Relaxed structures: In0.3125Ga0.6875As0.1875P0.8125/GaAs on GaAs(001)

Each layer is strained to the substrate's lattice, and an alloy is one quasirandom cell.

A superlattice of the two layers (As28Ga39In9P20), relaxed in r2SCAN:
96
Lattice="7.9917 0 0 0 7.9917 0 0 0 33.7027" pbc="T T T"
Ga 0.081 4.014 0.739
In 3.921 4.01 0.722
In 0.027 7.973 0.762
In 3.971 7.969 0.755
As 6.083 4.086 2.135
P 5.991 7.894 2.235
P 2.001 0.003 2.328
P 1.913 3.994 2.265
Ga 1.985 1.998 3.622
In 5.997 1.981 3.636
Ga 1.981 5.994 3.61
Ga 6.006 6.011 3.613
P 4.003 5.991 4.92
P 7.982 6.007 4.938
P 0.099 1.988 5.032
P 3.891 1.995 5.035
Ga 0.041 4.02 6.254
Ga 3.952 4.029 6.27
Ga 0.006 7.971 6.299
Ga 3.991 7.954 6.317
As 6.003 3.984 7.631
P 1.987 4.092 7.574
P 1.977 7.894 7.593
P 6.021 0.007 7.657
Ga 1.937 5.987 8.95
In 1.983 2.003 9.001
Ga 6.019 1.969 9.049
Ga 6.058 6.019 8.996
As 3.972 6.009 10.271
P 4.087 1.971 10.389
P 0.03 5.92 10.357
P 7.914 2.077 10.476
Ga 0.038 4.034 11.817
In 3.949 3.99 11.865
In 0.01 7.957 11.877
In 3.977 7.983 11.927
P 1.885 3.993 13.334
As 6.096 4.111 13.286
P 6.003 7.879 13.391
P 1.977 0.01 13.454
Ga 1.953 2.024 14.723
Ga 1.966 5.975 14.705
In 6.014 1.987 14.752
Ga 6.007 6.012 14.783
P 3.968 5.978 16.04
P 3.879 2.019 16.106
P 0.012 5.996 16.088
P 0.098 2.001 16.173
Ga 0.02 4.017 17.425
Ga 3.963 4.013 17.398
Ga 0.032 7.975 17.424
Ga 3.95 7.981 17.371
As 5.976 0.001 18.768
As 1.999 4.019 18.844
As 5.981 3.998 18.786
As 2.005 7.972 18.844
Ga 2.001 2 20.216
Ga 5.988 1.996 20.191
Ga 5.986 5.999 20.193
Ga 2.001 5.995 20.257
As 4.001 1.999 21.617
As 7.984 1.998 21.61
As 4.009 5.995 21.633
As 7.975 5.996 21.623
Ga 4.001 0.004 23.028
Ga 7.986 0.003 23.025
Ga 4.001 3.993 23.03
Ga 7.985 3.994 23.027
As 1.998 0.001 24.428
As 5.993 0.002 24.436
As 2 3.996 24.433
As 5.991 3.994 24.441
Ga 2.002 1.995 25.841
Ga 5.991 1.996 25.842
Ga 2.002 5.997 25.842
Ga 5.991 5.996 25.843
As 7.99 1.996 27.236
As -0.001 5.995 27.241
As 4.001 1.989 27.255
As 3.999 6.002 27.261
Ga 7.986 0.003 28.642
Ga 0.001 3.992 28.637
Ga 4.006 0.003 28.688
Ga 4.002 3.992 28.652
As 1.995 3.985 30.038
As 1.975 0.011 30.058
As 6.025 0.002 30.097
As 6.005 3.993 30.055
Ga 1.983 5.986 31.428
Ga 1.981 2.006 31.474
Ga 6.027 2.019 31.497
Ga 6.028 5.972 31.489
As 3.992 1.986 32.834
As 3.976 5.999 32.794
As 0.021 2.083 32.94
As 0.043 5.908 32.901
